Relaxed surfaces of Li2ZrN2 (P-3m1)

Miller indices refer to the conventional cell with roughly a = 3.3 Å, c = 5.5 Å. A slab's termination, or an adsorbate's site, needn't be the most stable one. Unless it was free, the lattice is the bulk crystal's, which may come from another functional.

A (0001) slab (6 Li, 6 N and 3 Zr atoms), relaxed in r2SCAN:
15
Lattice="3.2789 0 0 -1.6395 2.8396 0 0 0 30.0262" pbc="T T F"
Li 1.639 0.947 7.509
N 0 1.893 8.381
Zr 0 0 9.588
N 1.639 0.947 10.799
Li 0 1.893 11.673
Li 1.639 0.947 12.928
N 0 1.893 13.803
Zr 0 0 15.013
N 1.639 0.947 16.223
Li 0 1.893 17.098
Li 1.639 0.947 18.353
N 0 1.893 19.227
Zr 0 0 20.438
N 1.639 0.947 21.646
Li 0 1.893 22.517
